Relaxed surfaces of Cu3RuO6 (R-3)

Miller indices refer to the conventional cell with roughly a = 8.8 Å, c = 9.3 Å. A slab's termination, or an adsorbate's site, needn't be the most stable one. Unless it was free, the lattice is the bulk crystal's, which may come from another functional.

A (12-32) slab with NH3 added as an adsorbate (Cu24H3NO48Ru8, net moment 2.4 μB), relaxed in r2SCAN with the first 40 atoms held:
84
Lattice="7.9036 0 0 -0.8802 10.5032 0 0 0 23.6678" pbc="T T F"
O 3.676 6.258 6.339
O 3.501 9.108 6.323
O 7.115 3.513 6.509
Cu 7.318 5.308 6.626
O 5.894 9.155 6.629
O 3.963 1.016 6.734
Cu 4.779 7.665 6.721
Cu 4.637 10.476 6.736
O 1.151 0.371 6.805
O 1.177 5.73 6.776
Cu 0.362 2.104 6.9
O 1.998 3.02 7.055
O 4.358 3.814 7.09
Ru 2.835 4.864 7.069
O 1.042 8.391 7.084
Ru 1.914 10.002 7.065
O 6.108 6.479 7.377
O 6.638 1.193 7.472
Cu -0.743 9.589 7.923
Cu 5.966 3.722 8.024
Cu 3.385 2.259 8.195
Cu 1.017 7.001 8.298
O 2.576 5.009 8.884
O 2.245 10.235 8.865
O 7.317 3.017 9.175
O 4.336 7.172 9.245
O 0.031 5.708 9.283
O 6.939 8.234 9.254
O 0.428 0.367 9.391
O 4.843 2.067 9.385
Cu 0.969 4.045 9.384
Ru 6.119 6.497 9.371
Cu 3.456 8.847 9.44
Ru 6.638 1.25 9.454
O 5.316 4.708 9.507
O 4.98 9.941 9.713
O 1.865 7.827 9.803
O 2.136 2.646 9.86
Cu 2.012 0.191 10.369
Cu 3.404 5.933 10.355
Cu 6.307 9.106 10.808
Cu 4.934 3.367 10.869
O 6.391 1.522 11.336
O 6.169 6.596 11.314
O 2.469 9.849 11.479
O 3.112 4.57 11.679
Ru 1.712 8.006 11.704
O 0.01 8.913 11.737
Cu 4.878 0.43 11.766
Ru 2.234 2.827 11.773
Cu 7.356 5.235 11.825
O 3.496 7.222 11.782
O 1.384 1.069 11.907
O 0.431 3.605 11.853
O 1.05 6.257 11.948
O 3.979 2.104 11.977
O 5.26 9.617 12.343
O 5.901 4.104 12.514
Cu 7.525 2.134 12.697
Cu 4.986 7.145 12.925
Cu 2.372 5.492 13.181
Cu 0.342 10.144 13.18
O 1.719 8.063 13.703
O 2.061 2.877 13.797
O 6.34 6.391 14.04
O 7.226 1.028 14.093
Ru 5.488 4.484 14.248
O 4.029 5.537 14.202
Cu 0.08 7.205 14.214
Ru 5.577 9.864 14.213
O -0.66 8.944 14.31
Cu 3.449 1.684 14.389
O 4.363 8.347 14.415
Cu 2.791 9.364 14.392
O 2.366 0.159 14.541
Cu 0.738 3.946 14.569
O 1.166 5.753 14.598
O 4.747 0.263 14.766
O 4.601 3.029 14.819
O 6.943 4.093 15.226
N 5.864 9.952 16.356
H 6.851 10.096 16.539
H 6.195 0.214 16.729
H 5.563 9.077 16.769

A (12-32) slab with H2O added as an adsorbate (Cu24H2O49Ru8, net moment 2.2 μB), relaxed in r2SCAN with the first 40 atoms held:
83
Lattice="7.9036 0 0 -0.8802 10.5032 0 0 0 23.6678" pbc="T T F"
O 3.676 6.258 6.339
O 3.501 9.108 6.323
O 7.115 3.513 6.509
Cu 7.318 5.308 6.626
O 5.894 9.155 6.629
O 3.963 1.016 6.734
Cu 4.779 7.665 6.721
Cu 4.637 10.476 6.736
O 1.151 0.371 6.805
O 1.177 5.73 6.776
Cu 0.362 2.104 6.9
O 1.998 3.02 7.055
O 4.358 3.814 7.09
Ru 2.835 4.864 7.069
O 1.042 8.391 7.084
Ru 1.914 10.002 7.065
O 6.108 6.479 7.377
O 6.638 1.193 7.472
Cu -0.743 9.589 7.923
Cu 5.966 3.722 8.024
Cu 3.385 2.259 8.195
Cu 1.017 7.001 8.298
O 2.576 5.009 8.884
O 2.245 10.235 8.865
O 7.317 3.017 9.175
O 4.336 7.172 9.245
O 0.031 5.708 9.283
O 6.939 8.234 9.254
O 0.428 0.367 9.391
O 4.843 2.067 9.385
Cu 0.969 4.045 9.384
Ru 6.119 6.497 9.371
Cu 3.456 8.847 9.44
Ru 6.638 1.25 9.454
O 5.316 4.708 9.507
O 4.98 9.941 9.713
O 1.865 7.827 9.803
O 2.136 2.646 9.86
Cu 2.012 0.191 10.369
Cu 3.404 5.933 10.355
Cu 6.315 9.107 10.807
Cu 4.936 3.368 10.87
O 6.39 1.521 11.332
O 6.167 6.594 11.313
O 2.468 9.849 11.476
O 3.112 4.572 11.678
Ru 1.71 8.009 11.707
O 0.01 8.909 11.75
Cu 4.873 0.434 11.76
Ru 2.236 2.827 11.774
O 0.434 3.608 11.849
Cu 7.357 5.237 11.828
O 3.497 7.228 11.779
O 1.386 1.07 11.909
O 1.052 6.26 11.946
O 3.98 2.108 11.98
O 5.26 9.617 12.347
O 5.906 4.096 12.518
Cu 7.526 2.138 12.69
Cu 4.979 7.125 12.927
Cu 2.371 5.495 13.178
Cu 0.345 10.149 13.193
O 1.712 8.072 13.707
O 2.065 2.875 13.797
O 6.35 6.38 14.025
O 7.221 1.019 14.072
O 4.037 5.539 14.18
Cu 0.078 7.21 14.226
Ru 5.566 9.85 14.188
Ru 5.495 4.48 14.252
O -0.672 8.95 14.33
Cu 3.453 1.682 14.402
O 4.362 8.345 14.402
Cu 2.791 9.362 14.411
O 2.369 0.158 14.559
Cu 0.753 3.951 14.573
O 1.17 5.758 14.596
O 4.76 0.259 14.777
O 4.599 3.035 14.824
O 6.954 4.086 15.217
O 5.892 10.049 16.366
H 6.842 10.213 16.438
H 6.325 0.378 16.572

A (12-32) slab with H2O added as an adsorbate (Cu24H2O49Ru8, net moment 0.5 μB), relaxed in r2SCAN with the first 40 atoms held:
83
Lattice="7.9036 0 0 -0.8802 10.5032 0 0 0 23.6678" pbc="T T F"
O 3.676 6.258 6.339
O 3.501 9.108 6.323
O 7.115 3.513 6.509
Cu 7.318 5.308 6.626
O 5.894 9.155 6.629
O 3.963 1.016 6.734
Cu 4.779 7.665 6.721
Cu 4.637 10.476 6.736
O 1.151 0.371 6.805
O 1.177 5.73 6.776
Cu 0.362 2.104 6.9
O 1.998 3.02 7.055
O 4.358 3.814 7.09
Ru 2.835 4.864 7.069
O 1.042 8.391 7.084
Ru 1.914 10.002 7.065
O 6.108 6.479 7.377
O 6.638 1.193 7.472
Cu -0.743 9.589 7.923
Cu 5.966 3.722 8.024
Cu 3.385 2.259 8.195
Cu 1.017 7.001 8.298
O 2.576 5.009 8.884
O 2.245 10.235 8.865
O 7.317 3.017 9.175
O 4.336 7.172 9.245
O 0.031 5.708 9.283
O 6.939 8.234 9.254
O 0.428 0.367 9.391
O 4.843 2.067 9.385
Cu 0.969 4.045 9.384
Ru 6.119 6.497 9.371
Cu 3.456 8.847 9.44
Ru 6.638 1.25 9.454
O 5.316 4.708 9.507
O 4.98 9.941 9.713
O 1.865 7.827 9.803
O 2.136 2.646 9.86
Cu 2.012 0.191 10.369
Cu 3.404 5.933 10.355
Cu 6.363 9.148 10.784
Cu 4.945 3.371 10.881
O 6.389 1.533 11.331
O 6.177 6.584 11.304
O 2.466 9.843 11.464
Cu 4.86 0.448 11.724
O 3.135 4.578 11.689
Ru 1.709 7.987 11.698
Ru 2.241 2.849 11.795
O 0.436 3.6 11.802
O 3.489 7.21 11.785
O -0.008 8.877 11.82
O 1.386 1.073 11.937
Cu 7.37 5.234 11.871
O 3.98 2.115 11.99
O 1.069 6.247 11.997
O 5.291 9.609 12.315
O 5.929 4.084 12.555
Cu 7.601 2.092 12.66
Cu 5.009 7.123 12.831
Cu 2.366 5.436 13.22
Cu 0.661 10.08 13.178
O 1.555 8.275 13.717
O 2.055 2.936 13.788
O 6.314 6.325 13.9
O 7.312 0.933 14.037
Ru 5.597 9.778 14.122
Ru 5.481 4.501 14.275
Cu 0.017 7.16 14.333
O 4.38 8.2 14.299
O 3.955 5.398 14.385
Cu 3.448 1.757 14.497
Cu 2.878 9.298 14.494
O 2.517 0.181 14.624
O 1.173 5.704 14.619
O 7.035 8.868 14.613
O 4.783 2.901 14.749
Cu 0.726 3.939 14.912
O 4.147 10.497 15.029
H 0.264 1.601 15.384
O 6.81 4.341 15.46
O 0.512 2.297 16.042
H 7.587 2.478 16.508
